Relaxed structures: amorphous SiO2/HfO2 with an oxide layer of 75% Ba and 25% Te

Each slab has the added oxide between SiO2 below and HfO2 above. Learned potentials melted, quenched and relaxed it. DFT then relaxed only its middle, for up to 12 steps.

A slab (Ba6Hf24O106Si24Te2), relaxed in r2SCAN:
162
Lattice="10.5 0 0 0 10.5 0 0 0 30" pbc="T T F"
O 4.413 2.258 5.326
O 3.94 5.146 5.376
O 2.058 3.404 5.514
O 4.41 7.723 5.63
O 5.436 10.142 5.717
O 2.868 0.084 5.786
O 1.858 6.798 5.785
O 9.622 7.086 5.834
Si 3.628 3.621 5.859
O 0.536 1.276 6.023
O 7.02 7.79 5.991
Si 4.308 0.776 6.074
Si 3.434 6.524 6.112
O 0.703 9.109 6.204
Si 5.616 8.594 6.281
Si 0.883 2.815 6.444
O 10.113 3.799 6.355
O 7.891 5.193 6.464
Si 0.564 7.515 6.462
Si 1.424 10.497 6.523
Si 8.194 6.815 6.585
Si 8.693 3.921 7.128
O 8.135 2.381 7.176
O 3.928 3.719 7.448
O 4.317 1.161 7.666
O 3.536 6.479 7.721
O 5.439 8.671 7.897
O 1.507 2.741 7.96
O 1.609 0.13 8.145
O 0.491 7.145 8.058
O 6.822 0.281 8.194
O 8.406 7.182 8.166
Si 4.563 2.6 8.403
Si 7.302 1.797 8.46
O 6.127 2.892 8.501
O 8.848 4.271 8.689
Si 1.221 1.483 8.947
Si 6.03 9.64 9.048
Si 9.74 7.282 9.104
O 10.146 1.353 9.234
Si 3.47 6.17 9.27
O 5.004 5.708 9.628
O 2.501 4.924 9.736
O 4.082 2.836 9.931
O 7.146 8.874 9.916
O 7.838 1.699 10.042
O 3.077 7.579 10.006
O 9.857 8.446 10.113
O 4.953 10.325 10.064
Si 8.817 4.603 10.236
O 9.718 5.928 10.249
O 1.738 2.184 10.347
Si 2.718 3.492 10.531
Si 9.383 1.675 10.607
O 7.293 4.881 10.848
Si 5.888 5.742 10.96
O 9.423 3.305 11.086
O 6.058 7.224 11.473
Si 2.789 8.145 11.504
Si 7.122 8.454 11.476
O 1.423 8.997 11.722
Si 4.919 10.32 11.714
O 9.865 0.661 11.787
O 2.7 3.983 12.097
O 3.926 9.096 12.116
O 5.003 5.049 12.153
O 6.402 9.776 12.167
O 2.733 6.7 12.324
O 4.712 1.178 12.487
O 8.245 8.083 12.498
Si 0.674 10.24 12.613
Ba 10.364 6.941 12.687
Ba 6.503 2.906 12.843
Si 3.469 5.291 12.776
O 1.712 0.828 13.063
O 10.462 9.449 13.822
Te 10.322 2.868 13.945
O 10.047 4.665 14.11
Ba 8.046 10.015 14.159
O 3.542 5.307 14.341
O 8.621 2.198 14.491
Ba 3.392 1.123 14.847
O 5.533 3.517 15.081
O 5.683 10.32 15.546
O 0.741 2.332 15.619
O 5.562 7.374 15.63
Hf 4.982 5.289 15.834
O 7.841 9.024 16.638
Te 5.955 8.874 16.715
Ba 6.999 2.536 16.928
O 6.634 5.111 17.042
O 2.61 10.058 17.062
O 3.706 4.895 17.221
Ba 10.461 9.684 17.277
O 9.885 4.46 17.422
Hf 0.376 2.816 17.508
O 9.336 1.787 18.301
O 4.802 1.381 18.593
O 1.57 1.434 18.698
Hf 3.197 0.232 18.755
O 1.557 3.987 18.758
Hf 6.843 5.509 18.939
O 1.534 6.52 18.918
O 5.041 6.716 18.877
O 8.649 6.697 18.877
Hf 3.386 5.212 19.143
Hf 10.265 5.3 19.19
O 5.38 4.147 19.395
O 8.116 4.075 19.474
O 10.388 8.894 19.787
O 3.304 9.009 19.893
O 6.854 8.971 20.05
Hf 4.988 2.444 20.335
Hf 8.779 2.365 20.308
Hf 1.571 2.601 20.425
Hf 1.56 7.838 20.392
Hf 5.157 7.942 20.403
Hf 8.586 7.993 20.388
O 10.354 3.778 20.533
O 3.276 3.739 20.564
O 3.287 1.216 20.816
O 6.876 1.657 20.751
O 10.401 1.278 20.919
O 3.336 6.588 20.866
O 6.824 6.559 20.872
O 10.335 6.594 20.919
O 1.594 2.489 22.5
O 5.095 2.487 22.497
O 8.595 2.487 22.498
O 1.594 7.74 22.507
O 5.093 7.738 22.502
O 8.599 7.737 22.505
O 1.596 5.214 22.7
O 5.095 5.213 22.698
O 8.598 5.212 22.698
O 1.597 10.462 22.697
O 5.097 10.461 22.695
O 8.6 10.46 22.697
Hf 3.347 1.076 22.983
Hf 6.849 1.075 22.982
Hf 10.348 1.076 22.984
Hf 3.346 6.328 22.99
Hf 6.847 6.325 22.988
Hf 10.347 6.328 22.991
Hf 1.595 3.74 24.086
Hf 5.096 3.738 24.083
Hf 8.597 3.738 24.084
Hf 1.597 8.992 24.09
Hf 5.097 8.991 24.086
Hf 8.599 8.99 24.088
O 3.348 2.445 24.453
O 6.846 2.446 24.451
O 10.344 2.444 24.456
O 3.345 4.886 24.513
O 6.846 4.886 24.511
O 10.346 4.885 24.514
O 3.352 7.697 24.462
O 6.844 7.697 24.457
O 10.345 7.695 24.466
O 3.346 10.138 24.51
O 6.848 10.138 24.509
O 10.349 10.137 24.513

A slab (Ba6Hf24O106Si24Te2), relaxed in r2SCAN:
162
Lattice="10.5 0 0 0 10.5 0 0 0 30" pbc="T T F"
O 0.461 9.756 5.284
O 0.655 1.933 5.389
O 9.621 7.134 5.479
O 3.019 0.403 5.716
O 9.746 4.379 5.783
Si 1.363 0.512 5.893
Si 9.87 8.713 5.977
O 8.379 9.39 5.967
Si 10.28 2.947 6.374
Si 9.252 5.818 6.427
O 5.738 10.232 6.396
O 7.651 5.815 6.832
O 3.642 8.702 6.835
Si 4.124 10.233 6.774
O 8.962 2.128 6.912
O 4.944 6.432 6.91
Si 7.14 9.61 7.024
O 2.16 6.698 7.373
O 0.056 8.493 7.43
O 1.25 0.537 7.509
Si 3.674 7.267 7.545
Si 6.43 6.566 7.625
O 0.745 3.134 7.689
O 6.796 8.162 7.688
O 10.139 5.967 7.783
Si 0.728 7.141 8.025
O 7.773 0.113 8.138
O 4.055 0.388 8.267
Si 8.644 1.46 8.364
Si 0.999 1.764 8.546
O 6.143 5.999 9.146
O 3.961 7.389 9.14
O 10.062 1.282 9.182
O 7.859 2.406 9.447
O 2.232 1.77 9.577
O 0.876 7.308 9.587
Si 3.358 0.571 9.697
Si 5.04 6.701 10.154
O 2.631 9.714 10.164
O 8.393 7.534 10.494
O 4.583 0.975 10.689
O 8.214 4.733 10.723
O 1.918 4.99 10.675
Si 7.838 3.177 10.886
Si 1.167 6.417 10.883
O 4.465 5.469 11.034
O 5.474 7.829 11.241
Si 8.682 6.218 11.273
O 6.287 3.014 11.396
O 10.293 6.11 11.642
O 2.209 7.391 11.648
Si 2.274 9.031 11.612
Si 4.939 2.154 11.724
O 3.672 3.135 11.658
Si 3.163 4.672 11.671
Ba 8.924 9.602 11.966
O 8.778 2.511 12.067
O 0.957 9.632 12.236
O 3.612 9.307 12.509
Si 5.033 8.493 12.696
O 8.004 6.31 12.795
O 6.114 9.711 13.033
O 2.991 5.061 13.203
O 5.136 1.646 13.253
Si 9.63 2.849 13.478
O 0.604 2.335 13.567
Ba 5.489 5.04 13.631
O 9.561 4.456 13.792
O 4.98 7.441 13.879
Si 5.602 0.331 14.165
Si 8.751 5.805 14.164
Ba 1.95 0.329 14.396
Te 1.369 6.375 14.457
O 9.26 10.182 14.554
O 8.787 2.311 14.799
O 9.822 6.854 14.754
O 6.843 0.72 15.105
O 7.464 5.538 15.103
O 4.415 10.325 15.064
O 1.91 7.997 15.249
Si 8.447 0.79 15.379
O 1.608 5.36 15.966
Ba 4.312 8.181 16.458
Ba 0.368 3.096 16.646
Ba 10.213 8.758 16.619
Te 7.112 4.514 16.837
O 1.617 0.547 16.985
O 8.812 0.733 16.954
O 5.643 5.699 17.051
O 8.806 5.242 17.226
O 3.765 9.761 18.727
O 7.013 4.474 18.835
O 7.008 9.795 18.836
Hf 1.874 0.526 18.928
O 0.062 1.872 18.923
O 0.245 4.567 18.921
O 3.527 4.579 18.932
O 0.104 7.098 18.922
O 3.579 7.071 18.88
O 10.487 9.838 18.875
O 3.644 1.782 18.96
O 7.01 1.813 18.96
O 7.152 6.973 19.034
Hf 8.774 0.558 19.132
Hf 5.342 0.504 19.336
Hf 5.276 5.755 19.261
Hf 8.935 5.791 19.276
Hf 1.875 5.747 19.378
Hf 7.098 8.434 20.435
Hf 0.075 8.5 20.447
Hf 3.598 8.463 20.411
Hf 0.135 3.147 20.48
Hf 3.564 3.147 20.456
Hf 7.084 3.128 20.482
O 1.877 9.554 20.475
O 8.83 4.308 20.619
O 8.791 9.593 20.637
O 5.353 4.304 20.677
O 1.829 1.812 20.849
O 1.861 4.349 20.82
O 5.331 9.585 20.764
O 5.342 1.787 20.941
O 8.825 1.787 20.868
O 5.299 7.046 20.87
O 1.862 7.058 20.913
O 8.901 7.072 20.921
O 0.093 2.945 22.584
O 3.59 2.946 22.582
O 7.092 2.947 22.582
O 0.095 8.198 22.578
O 3.593 8.197 22.58
O 7.096 8.198 22.579
O 0.092 0.418 22.778
O 3.592 0.419 22.775
O 7.094 0.421 22.776
O 0.09 5.67 22.779
O 3.593 5.67 22.777
O 7.09 5.67 22.777
Hf 1.842 1.533 23.066
Hf 5.343 1.534 23.064
Hf 8.844 1.535 23.067
Hf 1.841 6.783 23.062
Hf 5.342 6.785 23.063
Hf 8.84 6.783 23.064
Hf 0.091 4.197 24.168
Hf 3.592 4.197 24.167
Hf 7.09 4.197 24.166
Hf 0.092 9.445 24.166
Hf 3.592 9.448 24.164
Hf 7.093 9.448 24.164
O 1.842 2.902 24.539
O 5.341 2.901 24.537
O 8.843 2.903 24.539
O 1.841 8.152 24.533
O 5.344 8.153 24.534
O 8.842 8.152 24.535
O 1.843 0.093 24.592
O 5.342 0.094 24.589
O 8.841 0.094 24.593
O 1.842 5.343 24.59
O 5.341 5.343 24.591
O 8.838 5.343 24.593

A slab (Ba6Hf24O106Si24Te2), relaxed in r2SCAN:
162
Lattice="10.5 0 0 0 10.5 0 0 0 30" pbc="T T F"
O 3.448 8.718 5.241
O 0.634 7.739 5.396
O 6.03 9.548 5.37
O 8.596 8.468 5.729
O 4.009 0.845 5.837
O 7.993 0.663 6.002
Si 2.166 7.961 5.967
Si 4.506 9.771 5.952
O 9.42 3.087 6.121
Si 7.485 9.611 6.143
O 9.349 5.873 6.212
O 2.666 6.396 6.193
O 3.148 3.468 6.304
Si 9.773 7.464 6.285
O 10.472 0.589 6.387
Si 9.185 1.55 6.68
Si 3.411 1.947 6.9
Si 9.834 4.478 6.926
Si 2.521 4.906 6.901
O 0.948 4.583 7.075
O 1.863 9.152 7.081
Si 1.078 0.036 7.442
O 4.611 9.432 7.55
O 2.069 1.305 7.558
O 7.209 9.273 7.706
O 10.144 7.732 7.862
O 4.399 2.02 8.197
O 8.902 1.745 8.28
O 3.348 5.159 8.258
O 9.188 4.302 8.414
Si 5.838 8.989 8.504
O 0.243 10.16 8.782
O 6.751 2.802 8.903
O 5.655 7.423 8.893
Si 8.341 3.049 9.08
Si 4.548 6.086 9.143
Si 0.07 8.57 9.151
Si 5.194 3.016 9.29
O 5.303 4.687 9.508
O 1.417 7.876 9.704
O 5.937 9.74 9.935
O 3.742 6.857 10.299
O 9.415 8.439 10.252
O 4.68 2.418 10.723
O 8.532 3.209 10.685
Si 2.403 7.497 10.917
Si 6.474 9.413 11.44
O 2.555 3.708 11.535
O 0.104 4.612 11.473
O 2.417 1.051 11.637
O 7.997 10.111 11.636
O 6.683 7.795 11.653
Si 9.322 9.156 11.696
Si 3.439 2.36 11.837
Si 9.094 4.239 11.83
O 2.643 8.877 11.754
O 1.893 6.345 11.89
O 8.134 5.546 11.957
O 0.202 9.972 11.966
Si 1.546 4.796 12.198
Si 1.805 10.188 12.27
O 5.563 10.056 12.565
Si 7.671 6.945 12.671
O 9.015 7.954 12.766
Ba 6.642 1.828 13.178
O 9.047 3.357 13.182
O 4.079 2.334 13.289
O 1.515 4.652 13.795
O 1.92 10.27 13.899
O 6.955 6.781 14.084
O 1.224 7.725 14.331
Ba 4.996 8.464 14.472
Si 9.138 3.529 14.849
Si 1.431 9.142 15.036
O 7.652 9.808 15.121
O 9.564 5.067 15.234
Ba 2.26 2.356 15.299
O 7.621 3.133 15.293
Hf 1.01 5.941 15.354
O 10.138 2.475 15.53
Te 8.851 8.434 15.525
O 10.447 9.659 15.617
O 2.67 9.161 16.082
O 2.999 6.426 16.154
O 1.418 4.467 16.599
Ba 6.285 4.912 16.616
O 0.073 7.165 16.808
O 4.144 3.546 16.859
Ba 8.526 1.046 17.098
O 5.296 8.235 17.199
O 8.446 8.583 17.416
Hf 3.297 7.764 17.547
Hf 2.932 4.585 17.899
Ba 9.812 4.372 18.105
O 7.302 3.114 18.437
O 4.503 6.072 18.429
Hf 10.395 8.149 18.538
O 1.726 3.004 18.633
O 1.909 6.409 18.592
O 7.383 6.399 18.719
Hf 6.609 8.377 18.722
O 1.927 8.95 18.679
O 6.761 10.396 18.731
O 10.132 10.157 18.79
Te 5.079 0.79 19.245
O 4.547 9.461 19.553
O 10.086 6.458 19.692
O 8.598 8.478 20.101
O 3.198 4.587 20.207
O 3.276 0.995 20.314
O 8.632 1.468 20.37
Hf 7.371 3.012 20.37
Hf 4.711 6.019 20.373
Hf 1.983 2.649 20.495
Hf 1.513 6.213 20.511
Hf 8.141 6.409 20.54
Hf 2.606 9.445 20.489
O 8.637 4.497 20.573
Hf 9.485 10.304 20.592
O 3.307 7.49 20.677
O 6.156 7.534 20.691
O 5.899 1.374 20.845
O 0.789 0.926 21.014
O 0.827 4.369 21.032
O 5.982 4.577 21.001
O 0.844 8.254 20.98
O 2.118 2.778 22.63
O 7.367 2.768 22.631
O 2.12 6.266 22.625
O 7.369 6.27 22.628
O 2.12 9.769 22.63
O 7.37 9.764 22.631
O 4.842 2.768 22.824
O 10.091 2.772 22.822
O 4.844 6.267 22.821
O 10.094 6.27 22.818
O 4.844 9.767 22.822
O 10.095 9.773 22.824
Hf 0.708 1.023 23.114
Hf 5.959 1.017 23.115
Hf 0.711 4.521 23.112
Hf 5.959 4.519 23.114
Hf 0.711 8.019 23.109
Hf 5.962 8.017 23.114
Hf 3.374 2.769 24.213
Hf 8.624 2.77 24.214
Hf 3.375 6.267 24.21
Hf 8.627 6.268 24.212
Hf 3.375 9.766 24.212
Hf 8.626 9.768 24.213
O 2.082 1.025 24.584
O 4.521 1.016 24.637
O 7.331 1.018 24.584
O 9.772 1.021 24.64
O 2.083 4.525 24.587
O 4.524 4.518 24.638
O 7.334 4.522 24.584
O 9.775 4.52 24.637
O 2.083 8.018 24.581
O 4.524 8.017 24.638
O 7.334 8.019 24.588
O 9.775 8.018 24.634

A slab (Ba6Hf24O106Si24Te2), relaxed in r2SCAN:
162
Lattice="10.5 0 0 0 10.5 0 0 0 30" pbc="T T F"
O 0.962 0.732 5.419
O 6.463 9.793 5.366
O 8.982 10.395 5.426
O 3.79 0.089 5.647
O 8.366 7.775 5.604
O 9.45 2.54 5.667
O 7.145 3.904 5.747
Si 7.912 9.303 5.945
Si 9.97 1.032 6.027
O 9.337 5.275 5.976
O 4.889 5.607 6.05
O 4.597 8.189 6.094
Si 5.062 9.721 6.204
Si 2.286 0.317 6.283
O 4.737 3.018 6.29
Si 8.681 3.822 6.314
Si 5.747 4.28 6.481
Si 9.066 6.73 6.658
Si 4.341 6.861 6.955
O 0.046 7.358 6.989
O 1.889 9.407 6.995
O 2.49 1.681 7.157
O 2.732 6.909 7.3
Si 3.699 2.698 7.479
O 9.979 0.842 7.643
Si 1.471 7.931 7.552
O 7.829 9.237 7.578
O 5.452 10.163 7.743
O 8.748 3.639 7.934
O 8.011 6.479 7.918
O 3.157 4.156 8.02
O 6.177 4.528 8.032
O 5.326 6.929 8.264
Si 6.609 5.971 8.639
Si 6.807 9.943 8.633
O 4.516 2.015 8.698
O 0.675 4.201 8.658
O 1.282 8.236 9.122
O 7.73 0.709 9.151
Si 9.377 0.863 9.152
Si 9.72 3.762 9.221
Si 2.153 4.226 9.302
O 2.335 0.206 9.416
Si 3.276 1.456 9.811
O 9.715 2.274 9.87
O 6.592 8.973 9.883
O 10.22 10.224 9.94
Si 1.222 9.614 9.966
O 2.388 2.792 10.063
O 6.88 5.821 10.214
O 9.264 4.829 10.304
O 2.506 5.427 10.303
O 4.334 8.43 10.993
Ba 5.641 3.381 11.15
O 3.966 1.162 11.219
Si 8.138 5.453 11.318
Si 5.889 8.844 11.336
O 1.686 9.201 11.442
Si 2.731 5.493 11.962
O 8.79 6.736 12.031
Si 3.065 8.554 12.009
O 5.911 10.323 12.021
O 7.511 4.382 12.294
O 4.078 4.802 12.368
O 6.558 7.853 12.379
O 1.301 4.926 12.542
O 2.661 7.071 12.49
Si 4.517 0.424 12.592
O 3.551 9.704 13.058
Si 8.029 7.72 13.186
O 8.943 8.985 13.436
O 4.729 1.585 13.642
Te 0.706 3.479 13.73
Ba 0.379 7.128 14.373
O 7.803 6.955 14.573
O 2.278 3.455 14.665
O 10.063 4.548 14.669
Ba 6.092 4.987 14.799
Si 4.876 1.389 15.337
O 2.633 8.295 15.378
O 6.393 1.014 15.656
O 3.846 0.228 15.784
O 4.479 2.846 15.942
Te 1.953 9.971 16.029
Ba 8.232 9.655 16.074
O 1.715 5.711 16.424
O 0.275 8.91 16.497
Hf 2.849 3.964 16.681
O 4.276 5.745 16.654
O 6.885 4.912 17.1
Hf 2.911 7.156 17.138
O 1.295 2.925 17.293
Ba 9.642 5.24 17.398
O 2.41 9.409 17.762
Ba 6.082 1.996 18.225
O 3.974 3.91 18.472
Hf 5.65 5.468 18.463
O 7.466 10.065 18.519
O 9.161 3.184 18.673
O 4.429 7.409 18.657
O 9.597 7.536 18.653
O 10.222 0.242 18.847
O 1.848 7.014 18.864
Hf 0.562 8.879 18.941
O 4.765 10.418 18.928
Hf 0.49 2.299 19.1
O 6.915 6.993 19.133
Hf 6.007 8.886 19.336
O 2.288 1.544 19.615
O 6.565 4.254 19.752
O 1.348 3.916 19.963
Hf 8.567 0.148 20.291
Hf 3.217 3.538 20.35
Hf 3.452 0.172 20.367
O 7.347 1.678 20.412
Hf 8.254 3.503 20.443
Hf 3.204 7.309 20.375
Hf 8.554 7.266 20.354
O 2.066 9.083 20.37
O 4.069 5.447 20.725
O 9.23 5.402 20.741
O 9.888 8.869 20.798
O 7.322 8.981 20.811
O 4.428 1.935 20.916
O 9.864 1.904 20.885
O 4.581 8.775 20.9
O 3.304 0.144 22.523
O 8.557 0.15 22.509
O 3.304 3.634 22.53
O 8.557 3.646 22.509
O 3.307 7.132 22.523
O 8.559 7.144 22.506
O 0.582 0.146 22.719
O 5.827 0.146 22.707
O 0.582 3.644 22.722
O 5.829 3.644 22.712
O 0.585 7.147 22.714
O 5.83 7.142 22.703
Hf 4.709 1.894 23.009
Hf 9.966 1.896 23.001
Hf 4.712 5.392 23.008
Hf 9.967 5.396 22.997
Hf 4.714 8.892 23
Hf 9.969 8.896 22.998
Hf 2.049 0.142 24.11
Hf 7.298 0.147 24.092
Hf 2.047 3.641 24.114
Hf 7.301 3.647 24.094
Hf 2.049 7.141 24.108
Hf 7.3 7.146 24.089
O 0.897 1.893 24.538
O 3.34 1.887 24.487
O 6.149 1.896 24.528
O 8.588 1.9 24.466
O 0.897 5.396 24.534
O 3.339 5.391 24.482
O 6.149 5.399 24.528
O 8.589 5.4 24.461
O 0.898 8.894 24.535
O 3.341 8.888 24.471
O 6.149 8.896 24.522
O 8.588 8.897 24.459

A slab (Ba6Hf24O106Si24Te2), relaxed in r2SCAN:
162
Lattice="10.5 0 0 0 10.5 0 0 0 30" pbc="T T F"
O 3.967 4.629 5.242
O 3.258 1.998 5.477
O 1.226 3.705 5.533
O 4.621 7.228 5.574
Si 2.859 3.557 5.836
O 6.643 5.344 5.904
Si 5.016 5.669 5.988
O 6.356 9.007 6.239
O 9.648 1.973 6.305
O 9.304 4.615 6.285
O 8.404 7.239 6.342
O 3.869 9.921 6.293
Si 10.417 3.417 6.515
Si 4.815 8.59 6.508
O 8.76 9.915 6.466
Si 3.644 0.997 6.723
Si 8.084 5.656 6.669
Si 7.81 8.662 6.871
Si 8.967 0.831 7.254
O 5.014 1.647 7.312
O 2.965 3.715 7.448
O 4.716 5.544 7.566
O 7.546 1.38 7.812
O 2.458 1.23 7.866
O 0.539 3.223 8.034
O 4.599 8.04 8.038
O 2.336 6.853 8.222
O 8.011 5.58 8.298
Si 2.073 2.758 8.4
O 9.85 0.458 8.548
Si 6.07 1.26 8.459
Si 3.93 6.607 8.464
O 7.625 8.585 8.504
O 5.637 10.237 8.828
O 10.43 6.488 9.022
O 0.984 8.976 9.113
Si 1.233 7.38 9.271
Si 8.928 5.907 9.576
Si 6.424 9.001 9.59
O 6.354 2.406 9.696
Si 0.156 10.194 9.739
O 2.415 3.077 9.914
O 4.024 6.045 9.981
O 8.47 4.492 10.334
O 5.443 8.14 10.447
O 1.144 0.653 10.598
O 8.498 7.087 10.599
Si 7.471 3.188 10.652
O 1.719 7.002 10.781
O 7.393 9.594 10.818
O 9.895 9.38 10.937
O 8.641 2.121 11.097
Si 3.152 6.286 11.326
Si 8.55 8.566 11.276
Si 2.026 3.424 11.444
O 0.405 3.564 11.605
O 2.732 4.792 11.864
O 6.696 3.62 12.044
Si 1.424 0.791 12.232
Si 9.74 2.603 12.194
O 2.425 2.106 12.328
O 3.519 7.25 12.521
Ba 4.828 9.449 12.482
O 10.435 1.258 12.813
O 8.646 8.209 12.853
O 2.024 10.053 13.012
Ba 0.978 7.637 13.306
O 8.934 3.376 13.393
Si 7.318 3.708 13.553
O 7.127 10.113 13.921
O 6.339 7.629 14.07
Si 7.685 8.653 14.142
O 7.196 5.212 14.227
O 4.518 5.384 14.403
O 6.734 2.656 14.598
O 1.111 5.375 14.572
Si 5.899 6.155 14.613
O 0.64 2.458 15.21
Ba 8.945 0.873 15.393
O 8.637 8.476 15.421
Te 0.332 4.2 15.762
O 5.704 6.416 16.279
Ba 2.899 1.607 16.401
O 5.388 0.965 16.468
Te 3.876 5.542 16.47
Hf 6.316 2.609 16.608
O 4.695 3.821 16.706
Ba 8.413 6.407 16.923
O 8.254 3.157 16.956
O 1.84 4.113 16.983
Ba 5.126 9.206 17.971
O 2.733 0.104 18.447
O 3.891 5.486 18.434
O 10.141 5 18.604
O 2.917 7.867 18.623
O 7.273 10.466 18.597
O 6.495 2.495 18.739
O 6.767 4.98 18.739
O 7.204 7.693 18.696
O 10.245 10.294 18.727
O 10.306 2.503 18.797
O 10.233 7.765 18.765
O 3.241 2.785 18.884
Hf 8.495 3.711 19.016
Hf 1.375 3.776 19.074
Hf 1.45 9.134 19.178
Hf 5.024 3.896 19.288
Hf 8.601 9.14 19.285
O 4.957 0.113 20.161
Hf 3.252 1.162 20.25
O 1.637 5.351 20.238
Hf 3.371 6.684 20.232
Hf 6.721 1.062 20.27
Hf 10.267 1.148 20.345
Hf 10.266 6.388 20.278
Hf 6.778 6.464 20.296
O 8.537 5.271 20.473
O 8.459 2.514 20.648
O 1.516 0.013 20.67
O 1.458 2.564 20.749
O 4.998 5.287 20.662
O 5.055 7.777 20.664
O 5.006 2.546 20.808
O 1.515 7.82 20.78
O 8.561 7.772 20.826
O 8.551 10.489 20.772
O 3.271 1.397 22.425
O 6.768 1.399 22.423
O 10.266 1.396 22.42
O 3.271 6.647 22.424
O 6.764 6.647 22.425
O 10.269 6.646 22.421
O 3.272 3.924 22.616
O 6.765 3.924 22.618
O 10.271 3.922 22.616
O 3.271 9.173 22.617
O 6.767 9.175 22.615
O 10.269 9.174 22.616
Hf 1.521 2.808 22.904
Hf 5.019 2.806 22.908
Hf 8.518 2.808 22.905
Hf 1.519 8.059 22.902
Hf 5.019 8.056 22.906
Hf 8.518 8.059 22.905
Hf 3.271 0.143 24.008
Hf 6.77 0.144 24.007
Hf 10.27 0.146 24.005
Hf 3.271 5.393 24.007
Hf 6.768 5.393 24.009
Hf 10.27 5.393 24.004
O 1.515 1.439 24.378
O 5.023 1.437 24.383
O 8.521 1.438 24.38
O 1.522 4.245 24.431
O 5.017 4.243 24.439
O 8.518 4.244 24.431
O 1.516 6.687 24.374
O 5.019 6.686 24.381
O 8.521 6.685 24.375
O 1.522 9.498 24.429
O 5.02 9.494 24.434
O 8.518 9.495 24.431

A slab (Ba6Hf24O106Si24Te2), relaxed in r2SCAN:
162
Lattice="10.5 0 0 0 10.5 0 0 0 30" pbc="T T F"
O 2.502 4.258 5.282
O 5.231 5.897 5.504
O 10.445 3.09 5.7
Si 3.899 4.96 5.931
O 7.493 2.953 6.125
O 7.966 6.501 6.16
Si 1.437 3.488 6.295
O 4.702 3.563 6.259
Si 9.06 3.06 6.64
Si 6.396 6.218 6.648
O 0.376 6.528 6.673
O 3.147 6.063 6.904
O 2.119 2.193 6.959
Si 6.14 3.351 7.008
Si 9.309 6.097 7.043
O 9.16 4.525 7.285
O 5.918 7.503 7.503
O 6.425 4.864 7.585
Si 1.668 5.991 7.594
O 9.197 1.808 7.674
O 1.319 4.409 7.654
O 5.834 2.175 8.078
O 5.696 10.062 8.242
O 3.481 0.656 8.323
Si 2.323 1.757 8.511
O 9.209 6.753 8.492
Si 5.029 0.92 8.742
Si 6.169 8.598 8.663
O 7.749 8.847 8.854
O 0.892 1.212 9.033
O 1.892 6.64 9.074
Si 9.854 1.72 9.156
O 2.871 2.869 9.585
Si 8.845 7.848 9.603
O 8.984 0.562 9.86
O 10.377 8.34 9.94
O 5.509 8.289 10.108
O 9.811 2.984 10.209
Si 1.27 7.587 10.211
O 4.909 1.438 10.293
O 2.473 8.656 10.417
Si 3.956 2.658 10.786
O 8.194 7.2 10.931
O 4.846 3.978 11.05
O 6.797 10.413 11.182
Si 8.385 0.254 11.328
Si 5.787 9.192 11.446
O 1.247 6.682 11.604
O 1.848 0.165 11.82
O 3.902 6.326 11.838
Si 2.845 9.431 11.766
Si 9.691 2.894 11.856
O 4.383 9.843 11.923
O 6.516 5.655 12.113
O 9.108 9.604 12.11
O 8.53 1.704 12.154
O 3.229 2.34 12.207
Si 4.986 5.157 12.163
Si 7.441 7.003 12.371
O 0.579 2.288 12.495
Si 2.546 6.778 12.571
O 6.327 8.213 12.6
O 9.255 4.135 12.727
Si 1.955 1.488 12.766
O 2.625 8.36 13.011
O 4.733 4.566 13.649
O 8.233 6.936 13.739
O 2.347 5.927 13.937
Ba 7.132 3.302 13.986
O 2.076 0.955 14.259
Ba 9.879 10.237 14.25
Ba 10.262 5.735 14.74
O 7.604 0.753 15.391
Te 3.565 5.303 15.357
O 4.686 6.749 15.492
O 0.489 8.242 15.474
Ba 3.157 8.872 15.7
O 1.06 3.509 15.927
O 5.774 2.566 16.026
Ba 7.104 8.009 16.005
Ba 3.309 2.099 16.179
Si 6.487 1.191 16.451
Te 10.194 2.397 16.462
O 2.195 5.975 16.546
O 5.279 0.043 16.689
O 8.846 3.641 16.734
O 8.765 6.333 16.715
Si 0.241 8.761 16.974
O 9.247 9.453 17.101
O 1.336 10.031 17.1
O 7.043 1.244 18.058
O 0.596 7.623 18.116
O 0.342 1.953 18.212
Hf 8.558 5.343 18.301
O 3.496 4.105 18.522
O 6.727 6.584 18.453
O 3.489 1.332 18.59
O 6.876 4.08 18.626
Hf 1.904 5.561 18.587
O 3.71 6.641 18.599
O 6.897 9.249 18.642
O 3.529 9.317 18.628
O 0.038 4.658 18.703
Hf 5.196 0.028 18.86
Hf 8.595 10.401 18.861
Hf 1.843 0.098 19.038
Hf 5.228 5.361 19.08
O 10.469 9.869 19.314
O 8.885 6.846 19.809
O 8.8 1.615 19.955
Hf 3.464 2.743 20.111
Hf 7.088 2.74 20.091
Hf 0.038 3.031 20.073
Hf 7.011 7.84 20.123
Hf 0.047 8.003 20.128
O 5.401 1.554 20.182
O 1.721 6.789 20.222
Hf 3.549 7.93 20.168
O 1.672 1.639 20.354
O 1.825 4.122 20.515
O 5.195 4.032 20.618
O 8.744 4.051 20.586
O 5.294 6.724 20.57
O 1.928 9.289 20.63
O 5.242 9.286 20.566
O 8.552 9.262 20.604
O 0.011 2.896 22.249
O 3.508 2.896 22.25
O 7.01 2.899 22.248
O 0.011 8.147 22.251
O 3.509 8.147 22.252
O 7.013 8.148 22.251
O 0.014 0.172 22.445
O 3.514 0.172 22.445
O 7.014 0.174 22.443
O 0.016 5.424 22.446
O 3.515 5.423 22.445
O 7.015 5.425 22.443
Hf 1.764 4.308 22.735
Hf 5.265 4.309 22.733
Hf 8.765 4.31 22.733
Hf 1.763 9.559 22.737
Hf 5.264 9.56 22.735
Hf 8.764 9.56 22.735
Hf 0.014 1.645 23.833
Hf 3.515 1.645 23.834
Hf 7.015 1.646 23.832
Hf 0.016 6.895 23.836
Hf 3.516 6.893 23.836
Hf 7.016 6.894 23.835
O 1.761 2.938 24.208
O 5.262 2.939 24.204
O 8.762 2.939 24.205
O 1.761 8.188 24.211
O 5.262 8.189 24.207
O 8.764 8.189 24.209
O 1.765 0.497 24.259
O 5.266 0.498 24.258
O 8.764 0.498 24.259
O 1.767 5.746 24.26
O 5.267 5.748 24.259
O 8.766 5.748 24.259
